Relaxed structures from a DFT study of an adlayer of CH3C on Si-terminated tetragonal MoSi2(112)

They can include metastable forms and reference structures, such as a clean host or a free molecule. Learned potentials proposed many of the starting structures, and made any amorphous part.

A slab (C16H24Mo24Si60), relaxed in rev-vdW-DF2 with the first 48 atoms held:
124
Lattice="12.8556 0 0 -3.222 9.6417 0 0 0 25" pbc="T T F"
Si 3.178 3.18 6
Si 9.606 3.18 6
Si -0.039 6.394 6
Si 6.389 6.394 6
Si 3.172 9.608 6
Si 9.6 9.608 6
Si 5.609 2.397 6.673
Si 12.036 2.397 6.673
Si 2.392 5.611 6.673
Si 8.82 5.611 6.673
Si -0.825 8.825 6.673
Si 5.603 8.825 6.673
Mo 1.581 1.583 7.321
Mo 8.009 1.583 7.321
Mo 4.793 4.797 7.321
Mo 11.22 4.797 7.321
Mo 1.576 8.011 7.321
Mo 8.004 8.011 7.321
Si 3.982 0.769 7.968
Si 10.41 0.769 7.968
Si 0.765 3.983 7.968
Si 7.193 3.983 7.968
Si 3.977 7.197 7.968
Si 10.404 7.197 7.968
Si 3.196 3.199 8.641
Si 9.624 3.199 8.641
Si -0.02 6.413 8.641
Si 6.407 6.413 8.641
Si 3.191 9.627 8.641
Si 9.619 9.627 8.641
Mo 5.597 2.385 9.289
Mo 12.024 2.385 9.289
Mo 2.38 5.599 9.289
Mo 8.808 5.599 9.289
Mo -0.836 8.813 9.289
Mo 5.591 8.813 9.289
Si 1.57 1.571 9.937
Si 7.997 1.571 9.937
Si 4.781 4.785 9.937
Si 11.209 4.785 9.937
Si 1.564 7.999 9.937
Si 7.992 7.999 9.937
Si 4 0.787 10.609
Si 10.428 0.787 10.609
Si 0.784 4.001 10.609
Si 7.212 4.001 10.609
Si 3.995 7.215 10.609
Si 10.423 7.215 10.609
Mo 3.176 3.187 11.211
Mo 6.415 6.422 11.22
Mo -0.011 6.395 11.329
Mo -3.213 9.622 11.267
Mo 9.607 3.217 11.402
Mo 3.186 9.641 11.383
Si 5.57 2.411 11.95
Si 12.02 2.389 11.885
Si -0.81 8.803 11.891
Si 2.394 5.558 11.975
Si 8.779 5.631 11.982
Si 5.599 8.794 11.967
Si 1.616 1.592 12.445
Si 4.808 4.848 12.359
Si 8.039 8.068 12.458
Si 8.022 1.621 12.718
Si 11.199 4.838 12.703
Si 1.661 8.021 12.674
Mo 10.468 0.733 13.144
Mo 3.953 0.822 13.2
Mo 0.807 3.925 13.205
Mo 7.099 4.077 13.168
Mo 4.029 7.141 13.16
Mo 10.427 7.238 13.204
Si 9.457 9.618 13.822
Si -0.086 6.394 13.899
Si 6.486 0.125 14.085
Si 9.399 3.286 14.099
Si 5.919 5.98 14.233
Si -0.792 2.429 14.348
Si 2.712 2.712 14.316
Si -0.668 8.81 14.346
Si 5.304 2.944 14.529
Si 2.778 5.354 14.514
Si 8.521 6.155 14.54
Si 6.015 8.578 14.499
C 10.41 2.089 15.028
C 0.988 5.395 15.029
C 4.245 8.532 15.034
C -2.338 8.809 15.048
C 5.309 1.177 15.058
C 8.418 4.434 15.127
C 6.976 7.08 15.315
C 3.747 3.846 15.364
C 4.76 0.771 16.42
H -0.656 4.93 16.402
C 0.441 5.064 16.411
H 2.739 7.788 16.434
C 3.799 8.088 16.418
C 10.187 1.643 16.461
H 7.699 2.898 16.512
C 7.904 3.98 16.483
C -2.656 8.678 16.521
H 1.328 9.333 16.484
H 9.197 1.173 16.588
H 3.802 1.281 16.627
H 6.957 4.485 16.741
H 9.122 8.715 16.726
H 10.942 0.895 16.762
H 0.876 4.128 16.799
H 4.373 7.209 16.75
C 3.973 4.119 16.857
C 7.076 7.186 16.855
H -2.27 7.727 16.927
H 4.66 4.974 16.998
H 0.673 5.864 17.139
H -2.179 9.495 17.095
H 5.459 1.029 17.238
H 10.252 2.48 17.177
H 8.003 6.74 17.247
H 7.052 8.233 17.197
H 3.938 8.876 17.181
H 8.622 4.208 17.292
H 4.422 3.263 17.384
H 3.037 4.376 17.377
H 6.244 6.671 17.362

A slab (C16H24Mo24Si60), relaxed in rev-vdW-DF2 with the first 48 atoms held:
124
Lattice="12.8556 0 0 -3.222 9.6417 0 0 0 25" pbc="T T F"
Si 3.178 3.18 6
Si 9.606 3.18 6
Si -0.039 6.394 6
Si 6.389 6.394 6
Si 3.172 9.608 6
Si 9.6 9.608 6
Si 5.609 2.397 6.673
Si 12.036 2.397 6.673
Si 2.392 5.611 6.673
Si 8.82 5.611 6.673
Si -0.825 8.825 6.673
Si 5.603 8.825 6.673
Mo 1.581 1.583 7.321
Mo 8.009 1.583 7.321
Mo 4.793 4.797 7.321
Mo 11.22 4.797 7.321
Mo 1.576 8.011 7.321
Mo 8.004 8.011 7.321
Si 3.982 0.769 7.968
Si 10.41 0.769 7.968
Si 0.765 3.983 7.968
Si 7.193 3.983 7.968
Si 3.977 7.197 7.968
Si 10.404 7.197 7.968
Si 3.196 3.199 8.641
Si 9.624 3.199 8.641
Si -0.02 6.413 8.641
Si 6.407 6.413 8.641
Si 3.191 9.627 8.641
Si 9.619 9.627 8.641
Mo 5.597 2.385 9.289
Mo 12.024 2.385 9.289
Mo 2.38 5.599 9.289
Mo 8.808 5.599 9.289
Mo -0.836 8.813 9.289
Mo 5.591 8.813 9.289
Si 1.57 1.571 9.937
Si 7.997 1.571 9.937
Si 4.781 4.785 9.937
Si 11.209 4.785 9.937
Si 1.564 7.999 9.937
Si 7.992 7.999 9.937
Si 4 0.787 10.609
Si 10.428 0.787 10.609
Si 0.784 4.001 10.609
Si 7.212 4.001 10.609
Si 3.995 7.215 10.609
Si 10.423 7.215 10.609
Mo 3.191 3.183 11.194
Mo 6.404 6.412 11.228
Mo 12.84 0.004 11.271
Mo 9.613 3.215 11.312
Mo 3.196 9.615 11.333
Mo -0.005 6.413 11.408
Si 5.603 2.342 11.878
Si 12.021 2.391 11.909
Si -0.822 8.827 11.95
Si 2.398 5.541 11.981
Si 8.763 5.624 11.972
Si 5.597 8.8 11.99
Si 4.816 4.826 12.358
Si 1.645 1.646 12.479
Si 8.026 8.06 12.458
Si 11.223 4.853 12.633
Si 8.02 1.592 12.683
Si 1.612 8.015 12.708
Mo 4.004 0.796 13.217
Mo 10.407 0.799 13.195
Mo 0.797 3.91 13.235
Mo 7.143 4.027 13.181
Mo 4.042 7.14 13.161
Mo 10.343 7.26 13.152
Si 9.531 9.46 13.822
Si 9.561 3.16 13.886
Si 3.052 9.572 13.957
Si 0.125 6.317 14.086
Si 5.13 2.918 14.236
Si 5.954 5.965 14.217
Si 11.969 2.527 14.373
Si -0.949 8.952 14.448
Si 2.933 5.276 14.492
Si 8.549 6.066 14.54
Si 5.978 8.575 14.54
Si 2.476 2.463 14.711
C 11.913 0.851 15.046
C 8.573 4.259 15.019
C -1.108 7.239 15.031
C 4.173 8.567 15.042
C 1.22 5.263 15.102
C 3.772 3.735 15.297
C 6.978 7.021 15.346
C 2.776 0.784 15.397
H 8.108 2.59 16.355
C 8.251 3.684 16.392
H 2.576 7.889 16.375
C 3.644 8.162 16.411
C 11.784 0.501 16.509
C 0.83 4.766 16.483
C -1.554 6.973 16.46
H -0.252 4.58 16.572
H 10.838 5.977 16.564
C 3.53 0.538 16.697
H 1.323 3.804 16.721
C 4.231 4.068 16.729
H 4.926 4.93 16.716
H 8.503 9.061 16.678
H 0.718 9.157 16.749
H 4.382 1.224 16.823
H 7.322 4.115 16.796
H 4.184 7.284 16.802
H -2.307 7.716 16.779
C 7.034 7.026 16.889
H 10.884 0.96 16.954
H -0.195 0.876 17.07
H 9.056 3.895 17.121
H 4.771 3.238 17.213
H -0.72 7.028 17.18
H 3.757 8.975 17.152
H 1.121 5.484 17.272
H 6.664 6.08 17.318
H 8.062 7.155 17.268
H 6.43 7.835 17.327
H 3.392 4.345 17.387
H 2.86 0.67 17.565

A slab (C16H24Mo24Si60), relaxed in rev-vdW-DF2 with the first 48 atoms held:
124
Lattice="12.8556 0 0 -3.222 9.6417 0 0 0 25" pbc="T T F"
Si 3.178 3.18 6
Si 9.606 3.18 6
Si -0.039 6.394 6
Si 6.389 6.394 6
Si 3.172 9.608 6
Si 9.6 9.608 6
Si 5.609 2.397 6.673
Si 12.036 2.397 6.673
Si 2.392 5.611 6.673
Si 8.82 5.611 6.673
Si -0.825 8.825 6.673
Si 5.603 8.825 6.673
Mo 1.581 1.583 7.321
Mo 8.009 1.583 7.321
Mo 4.793 4.797 7.321
Mo 11.22 4.797 7.321
Mo 1.576 8.011 7.321
Mo 8.004 8.011 7.321
Si 3.982 0.769 7.968
Si 10.41 0.769 7.968
Si 0.765 3.983 7.968
Si 7.193 3.983 7.968
Si 3.977 7.197 7.968
Si 10.404 7.197 7.968
Si 3.196 3.199 8.641
Si 9.624 3.199 8.641
Si -0.02 6.413 8.641
Si 6.407 6.413 8.641
Si 3.191 9.627 8.641
Si 9.619 9.627 8.641
Mo 5.597 2.385 9.289
Mo 12.024 2.385 9.289
Mo 2.38 5.599 9.289
Mo 8.808 5.599 9.289
Mo -0.836 8.813 9.289
Mo 5.591 8.813 9.289
Si 1.57 1.571 9.937
Si 7.997 1.571 9.937
Si 4.781 4.785 9.937
Si 11.209 4.785 9.937
Si 1.564 7.999 9.937
Si 7.992 7.999 9.937
Si 4 0.787 10.609
Si 10.428 0.787 10.609
Si 0.784 4.001 10.609
Si 7.212 4.001 10.609
Si 3.995 7.215 10.609
Si 10.423 7.215 10.609
Mo 3.172 3.183 11.212
Mo 6.419 6.421 11.243
Mo 9.605 3.219 11.303
Mo 0.001 6.399 11.3
Mo 3.189 9.632 11.382
Mo 9.632 9.63 11.36
Si 12.014 2.389 11.898
Si -0.811 8.801 11.908
Si 5.569 2.403 11.957
Si 2.402 5.559 11.955
Si 8.776 5.628 11.984
Si 5.592 8.799 11.974
Si 4.814 4.82 12.358
Si 1.602 1.591 12.49
Si 8.046 8.066 12.506
Si 11.208 4.85 12.607
Si 8.02 1.598 12.691
Si 1.666 8.008 12.672
Mo 3.959 0.826 13.179
Mo 10.383 0.808 13.174
Mo 0.789 3.964 13.191
Mo 7.137 4.038 13.157
Mo 4.042 7.12 13.159
Mo 10.452 7.181 13.195
Si 9.545 3.149 13.889
Si -0.077 6.36 13.885
Si 9.576 9.481 14.046
Si 6.498 0.06 14.092
Si 5.977 5.962 14.163
Si 11.947 2.556 14.341
Si 2.674 2.7 14.322
Si -0.544 8.765 14.364
Si 5.308 2.89 14.514
Si 2.813 5.336 14.511
Si 8.576 5.999 14.539
Si 6.052 8.54 14.529
C 8.547 4.208 15.04
C 1.019 5.365 15.017
C 11.718 0.904 15.055
C 5.317 1.122 15.051
C -2.138 8.539 15.135
C 4.279 8.485 15.058
C 7.034 6.988 15.316
C 3.762 3.808 15.352
C 4.784 0.721 16.42
H 8.061 2.527 16.353
C 8.227 3.618 16.405
H -0.615 4.92 16.403
C 0.484 5.035 16.403
H 2.744 7.724 16.421
C 3.807 8.011 16.425
C 11.298 0.747 16.503
H 1.353 9.283 16.492
H 3.829 1.231 16.637
C -2.373 8.165 16.579
H 4.365 7.118 16.745
H 7.691 9.385 16.728
H 10.492 1.461 16.752
H 0.906 4.086 16.777
C 3.985 4.071 16.847
H 7.311 4.061 16.828
H -1.857 7.219 16.822
H 9.422 8.026 16.815
C 6.987 6.888 16.862
H 4.713 4.889 16.992
H 9.043 3.8 17.13
H 0.739 5.824 17.135
H 12.137 0.94 17.195
H 5.493 0.979 17.229
H 6.421 6.009 17.21
H 3.945 8.781 17.207
H 7.992 6.797 17.303
H 6.513 7.766 17.326
H -1.978 8.94 17.261
H 4.385 3.193 17.376
H 3.061 4.376 17.361

A slab (C16H24Mo24Si60), relaxed in rev-vdW-DF2 with the first 48 atoms held:
124
Lattice="12.8556 0 0 -3.222 9.6417 0 0 0 25" pbc="T T F"
Si 3.178 3.18 6
Si 9.606 3.18 6
Si -0.039 6.394 6
Si 6.389 6.394 6
Si 3.172 9.608 6
Si 9.6 9.608 6
Si 5.609 2.397 6.673
Si 12.036 2.397 6.673
Si 2.392 5.611 6.673
Si 8.82 5.611 6.673
Si -0.825 8.825 6.673
Si 5.603 8.825 6.673
Mo 1.581 1.583 7.321
Mo 8.009 1.583 7.321
Mo 4.793 4.797 7.321
Mo 11.22 4.797 7.321
Mo 1.576 8.011 7.321
Mo 8.004 8.011 7.321
Si 3.982 0.769 7.968
Si 10.41 0.769 7.968
Si 0.765 3.983 7.968
Si 7.193 3.983 7.968
Si 3.977 7.197 7.968
Si 10.404 7.197 7.968
Si 3.196 3.199 8.641
Si 9.624 3.199 8.641
Si -0.02 6.413 8.641
Si 6.407 6.413 8.641
Si 3.191 9.627 8.641
Si 9.619 9.627 8.641
Mo 5.597 2.385 9.289
Mo 12.024 2.385 9.289
Mo 2.38 5.599 9.289
Mo 8.808 5.599 9.289
Mo -0.836 8.813 9.289
Mo 5.591 8.813 9.289
Si 1.57 1.571 9.937
Si 7.997 1.571 9.937
Si 4.781 4.785 9.937
Si 11.209 4.785 9.937
Si 1.564 7.999 9.937
Si 7.992 7.999 9.937
Si 4 0.787 10.609
Si 10.428 0.787 10.609
Si 0.784 4.001 10.609
Si 7.212 4.001 10.609
Si 3.995 7.215 10.609
Si 10.423 7.215 10.609
Mo 6.41 6.416 11.164
Mo 3.182 3.196 11.263
Mo -0.016 6.395 11.328
Mo -3.212 9.624 11.277
Mo 6.404 0.003 11.38
Mo 9.617 3.211 11.401
Si 5.591 2.408 11.931
Si 12.012 2.391 11.906
Si 2.392 5.581 11.944
Si -0.816 8.795 11.894
Si 8.754 5.636 11.996
Si 5.608 8.769 11.983
Si 4.852 4.887 12.378
Si 1.596 1.571 12.502
Si 8.031 8.059 12.463
Si 8.019 1.62 12.709
Si 11.185 4.843 12.702
Si 1.661 8.018 12.667
Mo 4.005 7.144 13.144
Mo 10.461 0.716 13.16
Mo 3.977 0.832 13.207
Mo 0.826 3.953 13.218
Mo 7.104 4.049 13.151
Mo 10.405 7.236 13.216
Si 9.455 9.623 13.842
Si 2.988 3.002 13.916
Si -0.11 6.41 13.899
Si 6.508 0.074 14.075
Si 9.425 3.256 14.087
Si -0.743 2.404 14.375
Si -0.678 8.826 14.351
Si 5.436 2.878 14.532
Si 2.744 5.478 14.514
Si 8.37 6.076 14.5
Si 5.993 8.428 14.484
Si 5.55 5.627 14.588
C 10.447 2.079 15.036
C 0.962 5.415 15.043
C 4.243 8.494 15.046
C 5.33 1.122 15.061
C 8.398 4.362 15.114
C -2.349 8.783 15.056
C 6.808 6.887 15.349
C 4.178 4.266 15.36
C 4.784 0.732 16.428
H -0.685 4.968 16.408
C 0.409 5.11 16.427
C 3.799 8.052 16.43
C 10.204 1.625 16.463
H 7.712 2.83 16.526
C 7.908 3.914 16.481
H 2.732 7.779 16.464
C -2.656 8.637 16.53
H 1.337 9.299 16.496
H 9.214 1.151 16.573
H 3.837 1.258 16.633
H 9.122 8.658 16.74
H 10.955 0.875 16.767
C 3.861 4.018 16.845
H 0.849 4.188 16.841
H 6.965 4.421 16.756
H 4.36 7.16 16.756
C 7.038 7.11 16.869
H -2.257 7.685 16.922
H 3.02 3.317 16.982
H 0.627 5.929 17.137
H 7.052 8.181 17.133
H -2.188 9.453 17.11
H 5.491 0.983 17.24
H 10.262 2.456 17.186
H 7.983 6.672 17.227
H 3.97 8.831 17.197
H 8.636 4.155 17.277
H 3.577 4.958 17.347
H 4.724 3.598 17.387
H 6.236 6.655 17.471

A slab (C18H27Mo24Si60), relaxed in rev-vdW-DF2 with the first 48 atoms held:
129
Lattice="12.8556 0 0 -3.222 9.6417 0 0 0 25" pbc="T T F"
Si 3.178 3.18 6
Si 9.606 3.18 6
Si -0.039 6.394 6
Si 6.389 6.394 6
Si 3.172 9.608 6
Si 9.6 9.608 6
Si 5.609 2.397 6.673
Si 12.036 2.397 6.673
Si 2.392 5.611 6.673
Si 8.82 5.611 6.673
Si -0.825 8.825 6.673
Si 5.603 8.825 6.673
Mo 1.581 1.583 7.321
Mo 8.009 1.583 7.321
Mo 4.793 4.797 7.321
Mo 11.22 4.797 7.321
Mo 1.576 8.011 7.321
Mo 8.004 8.011 7.321
Si 3.982 0.769 7.968
Si 10.41 0.769 7.968
Si 0.765 3.983 7.968
Si 7.193 3.983 7.968
Si 3.977 7.197 7.968
Si 10.404 7.197 7.968
Si 3.196 3.199 8.641
Si 9.624 3.199 8.641
Si -0.02 6.413 8.641
Si 6.407 6.413 8.641
Si 3.191 9.627 8.641
Si 9.619 9.627 8.641
Mo 5.597 2.385 9.289
Mo 12.024 2.385 9.289
Mo 2.38 5.599 9.289
Mo 8.808 5.599 9.289
Mo -0.836 8.813 9.289
Mo 5.591 8.813 9.289
Si 1.57 1.571 9.937
Si 7.997 1.571 9.937
Si 4.781 4.785 9.937
Si 11.209 4.785 9.937
Si 1.564 7.999 9.937
Si 7.992 7.999 9.937
Si 4 0.787 10.609
Si 10.428 0.787 10.609
Si 0.784 4.001 10.609
Si 7.212 4.001 10.609
Si 3.995 7.215 10.609
Si 10.423 7.215 10.609
Mo 3.177 3.189 11.168
Mo 6.416 6.418 11.216
Mo -0.007 6.4 11.304
Mo -3.218 9.633 11.275
Mo 6.411 0.004 11.38
Mo 9.62 3.207 11.403
Si -0.835 8.819 11.898
Si 5.534 2.405 11.974
Si 12.037 2.395 11.956
Si 2.386 5.537 11.997
Si 8.781 5.609 11.976
Si 5.603 8.788 11.974
Si 4.807 4.847 12.348
Si 8.036 8.049 12.443
Si 1.645 1.663 12.457
Si 1.664 8.038 12.637
Si 8.011 1.618 12.696
Si 11.223 4.809 12.725
Mo 10.469 0.719 13.15
Mo 4.037 7.141 13.149
Mo 3.919 0.798 13.22
Mo 7.088 4.058 13.168
Mo 10.42 7.201 13.179
Mo 0.77 3.977 13.268
Si -0.065 6.44 13.823
Si 9.418 9.529 13.845
Si 6.468 0.096 14.072
Si 9.422 3.257 14.081
Si 5.913 5.962 14.236
Si -0.714 8.783 14.355
Si -0.748 2.298 14.454
Si 5.213 2.906 14.479
Si 2.783 5.282 14.464
Si 8.519 6.121 14.527
Si 6.03 8.563 14.505
Si 2.455 2.442 14.673
C 10.409 2.073 15.05
C 1.047 5.618 15.033
C 4.257 8.527 15.032
C -2.386 8.676 15.037
C 5.287 1.15 15.051
C 8.397 4.391 15.1
C 3.666 3.766 15.328
C 6.981 7.055 15.316
C 0.783 2.425 15.439
C 4.798 0.759 16.438
H 2.743 7.784 16.422
C 3.806 8.068 16.409
H 9.12 1.129 16.537
C 10.119 1.591 16.461
H 7.659 2.864 16.48
C 7.898 3.939 16.46
C 0.52 5.739 16.455
C -2.679 8.474 16.51
H 1.354 9.325 16.521
H -0.534 5.423 16.552
H 3.856 1.28 16.69
H 6.972 4.469 16.737
H 4.366 7.175 16.725
H 10.855 0.828 16.77
C 4.011 4.133 16.786
H 4.819 4.889 16.807
H 0.567 6.797 16.774
H -2.44 7.444 16.829
H 9.125 8.666 16.762
C 0.594 2.692 16.924
C 7.063 7.142 16.859
H -2.062 9.153 17.126
H 5.534 1.017 17.223
H 10.165 2.405 17.204
H -0.297 3.287 17.172
H 1.109 5.172 17.186
H 7.057 8.186 17.212
H 3.96 8.842 17.184
H 8.636 4.139 17.258
H 3.161 4.582 17.324
H 6.211 6.643 17.348
H 7.974 6.672 17.259
H 0.461 1.71 17.413
H 1.47 3.161 17.395
H 4.365 3.276 17.381

A slab (C18H27Mo24Si60), relaxed in rev-vdW-DF2 with the first 48 atoms held:
129
Lattice="12.8556 0 0 -3.222 9.6417 0 0 0 25" pbc="T T F"
Si 3.178 3.18 6
Si 9.606 3.18 6
Si -0.039 6.394 6
Si 6.389 6.394 6
Si 3.172 9.608 6
Si 9.6 9.608 6
Si 5.609 2.397 6.673
Si 12.036 2.397 6.673
Si 2.392 5.611 6.673
Si 8.82 5.611 6.673
Si -0.825 8.825 6.673
Si 5.603 8.825 6.673
Mo 1.581 1.583 7.321
Mo 8.009 1.583 7.321
Mo 4.793 4.797 7.321
Mo 11.22 4.797 7.321
Mo 1.576 8.011 7.321
Mo 8.004 8.011 7.321
Si 3.982 0.769 7.968
Si 10.41 0.769 7.968
Si 0.765 3.983 7.968
Si 7.193 3.983 7.968
Si 3.977 7.197 7.968
Si 10.404 7.197 7.968
Si 3.196 3.199 8.641
Si 9.624 3.199 8.641
Si -0.02 6.413 8.641
Si 6.407 6.413 8.641
Si 3.191 9.627 8.641
Si 9.619 9.627 8.641
Mo 5.597 2.385 9.289
Mo 12.024 2.385 9.289
Mo 2.38 5.599 9.289
Mo 8.808 5.599 9.289
Mo -0.836 8.813 9.289
Mo 5.591 8.813 9.289
Si 1.57 1.571 9.937
Si 7.997 1.571 9.937
Si 4.781 4.785 9.937
Si 11.209 4.785 9.937
Si 1.564 7.999 9.937
Si 7.992 7.999 9.937
Si 4 0.787 10.609
Si 10.428 0.787 10.609
Si 0.784 4.001 10.609
Si 7.212 4.001 10.609
Si 3.995 7.215 10.609
Si 10.423 7.215 10.609
Mo 3.186 9.622 11.213
Mo 9.618 9.62 11.192
Mo 3.232 3.198 11.292
Mo -0.033 6.411 11.33
Mo 6.385 6.419 11.286
Mo 9.654 3.218 11.38
Si 2.362 5.583 11.918
Si 8.819 5.603 11.937
Si -0.887 8.821 11.908
Si 5.619 2.338 11.979
Si 12.04 2.339 11.991
Si 5.531 8.827 11.998
Si 1.588 8.031 12.373
Si 1.645 1.62 12.492
Si 8.093 1.637 12.528
Si 8.022 8.092 12.484
Si 4.856 4.808 12.601
Si -1.568 4.833 12.762
Mo 10.407 0.709 13.226
Mo 3.986 0.757 13.211
Mo 0.847 3.932 13.165
Mo 7.184 4.016 13.171
Mo 3.892 7.208 13.203
Mo 10.401 7.247 13.177
Si 3.192 3.239 13.833
Si 6.3 6.332 13.87
Si 9.823 3.111 14.078
Si -0.17 6.852 14.101
Si -1.254 9.258 14.348
Si 2.381 5.597 14.412
Si 8.703 5.757 14.41
Si 2.501 8.994 14.396
Si -0.244 2.026 14.482
Si 6.018 2.051 14.494
Si 5.245 9.226 14.558
Si 8.877 8.883 14.679
C 0.495 8.602 14.907
C 4.261 2.348 15.029
C 8.573 4.042 15.009
C 0.646 5.419 14.971
C 5.331 7.425 15.015
C 10.906 2.047 15.107
C 0.591 0.474 15.332
C 6.857 0.476 15.396
C 9.196 7.214 15.384
H -0.849 4.524 16.264
C 0.18 4.919 16.328
H 4.971 5.729 16.354
C 5.05 6.831 16.39
C 0.719 8.406 16.432
C 10.5 1.662 16.515
C 3.758 2.406 16.464
H 2.683 2.636 16.529
C 8.132 3.911 16.46
H 9.411 1.644 16.637
H 1.516 7.665 16.628
H 7.62 2.959 16.66
H 0.819 4.093 16.689
H 7.416 4.712 16.722
H 10.418 6.004 16.738
C 9.897 6.974 16.709
H 10.854 0.647 16.774
H 4.099 7.2 16.809
C 6.9 0.507 16.936
C 0.773 0.731 16.852
H -2.213 7.752 16.934
H -0.188 8.022 16.928
H 1.008 9.332 16.943
H 3.919 1.475 17.026
H 4.294 3.203 17.012
H 0.703 1.802 17.106
H 0.189 5.702 17.108
H 5.853 7.087 17.106
H 1.748 0.384 17.221
H 8.978 3.987 17.166
H 7.814 0.98 17.325
H 10.912 2.357 17.27
H 0.003 0.22 17.448
H 6.052 1.066 17.362
H 3.647 9.136 17.367
H 9.164 6.981 17.537

A slab (C18H27Mo24Si60), relaxed in rev-vdW-DF2 with the first 48 atoms held:
129
Lattice="12.8556 0 0 -3.222 9.6417 0 0 0 25" pbc="T T F"
Si 3.178 3.18 6
Si 9.606 3.18 6
Si -0.039 6.394 6
Si 6.389 6.394 6
Si 3.172 9.608 6
Si 9.6 9.608 6
Si 5.609 2.397 6.673
Si 12.036 2.397 6.673
Si 2.392 5.611 6.673
Si 8.82 5.611 6.673
Si -0.825 8.825 6.673
Si 5.603 8.825 6.673
Mo 1.581 1.583 7.321
Mo 8.009 1.583 7.321
Mo 4.793 4.797 7.321
Mo 11.22 4.797 7.321
Mo 1.576 8.011 7.321
Mo 8.004 8.011 7.321
Si 3.982 0.769 7.968
Si 10.41 0.769 7.968
Si 0.765 3.983 7.968
Si 7.193 3.983 7.968
Si 3.977 7.197 7.968
Si 10.404 7.197 7.968
Si 3.196 3.199 8.641
Si 9.624 3.199 8.641
Si -0.02 6.413 8.641
Si 6.407 6.413 8.641
Si 3.191 9.627 8.641
Si 9.619 9.627 8.641
Mo 5.597 2.385 9.289
Mo 12.024 2.385 9.289
Mo 2.38 5.599 9.289
Mo 8.808 5.599 9.289
Mo -0.836 8.813 9.289
Mo 5.591 8.813 9.289
Si 1.57 1.571 9.937
Si 7.997 1.571 9.937
Si 4.781 4.785 9.937
Si 11.209 4.785 9.937
Si 1.564 7.999 9.937
Si 7.992 7.999 9.937
Si 4 0.787 10.609
Si 10.428 0.787 10.609
Si 0.784 4.001 10.609
Si 7.212 4.001 10.609
Si 3.995 7.215 10.609
Si 10.423 7.215 10.609
Mo 3.186 9.623 11.213
Mo 9.618 9.62 11.192
Mo 3.232 3.198 11.292
Mo -0.033 6.411 11.33
Mo 6.385 6.42 11.286
Mo 9.653 3.218 11.38
Si 2.362 5.583 11.918
Si 8.819 5.603 11.937
Si -0.887 8.822 11.909
Si 5.619 2.338 11.979
Si 12.04 2.34 11.991
Si 5.532 8.828 11.998
Si 1.587 8.031 12.373
Si 1.645 1.621 12.492
Si 8.093 1.637 12.528
Si 8.022 8.092 12.485
Si 4.856 4.809 12.601
Si -1.568 4.835 12.763
Mo 10.407 0.71 13.226
Mo 3.986 0.758 13.211
Mo 0.847 3.933 13.166
Mo 7.184 4.017 13.172
Mo 3.892 7.209 13.202
Mo 10.401 7.248 13.177
Si 3.192 3.24 13.833
Si 6.301 6.335 13.869
Si 9.824 3.114 14.078
Si -0.171 6.854 14.103
Si -1.256 9.261 14.349
Si 2.38 5.599 14.41
Si 8.703 5.758 14.411
Si 2.502 8.997 14.395
Si -0.244 2.028 14.482
Si 6.018 2.053 14.495
Si 5.245 9.228 14.558
Si 8.876 8.884 14.68
C 0.491 8.606 14.908
C 4.261 2.349 15.03
C 8.573 4.043 15.01
C 0.646 5.421 14.972
C 5.331 7.426 15.014
C 10.905 2.048 15.107
C 0.589 0.475 15.333
C 6.857 0.477 15.397
C 9.197 7.214 15.384
H -0.841 4.525 16.272
C 0.187 4.923 16.332
H 4.971 5.729 16.35
C 5.05 6.831 16.389
C 0.719 8.415 16.431
C 10.497 1.665 16.514
C 3.757 2.409 16.465
H 2.68 2.627 16.528
C 8.133 3.912 16.462
H 9.408 1.643 16.633
H 1.516 7.674 16.629
H 7.623 2.959 16.662
H 0.83 4.101 16.691
H 7.417 4.711 16.724
H 10.419 6.003 16.736
C 9.901 6.974 16.708
H 10.854 0.652 16.777
H 4.101 7.201 16.81
C 6.901 0.506 16.937
C 0.769 0.732 16.853
H -2.205 7.749 16.929
H -0.187 8.036 16.933
H 1.012 9.343 16.938
H 3.928 1.483 17.032
H 4.285 3.214 17.009
H 0.685 1.801 17.11
H 0.195 5.708 17.11
H 5.855 7.084 17.105
H 1.75 0.398 17.221
H 8.98 3.988 17.166
H 7.817 0.977 17.325
H 10.904 2.364 17.268
H 0.007 0.209 17.45
H 6.056 1.066 17.365
H 3.647 9.135 17.366
H 9.171 6.985 17.539
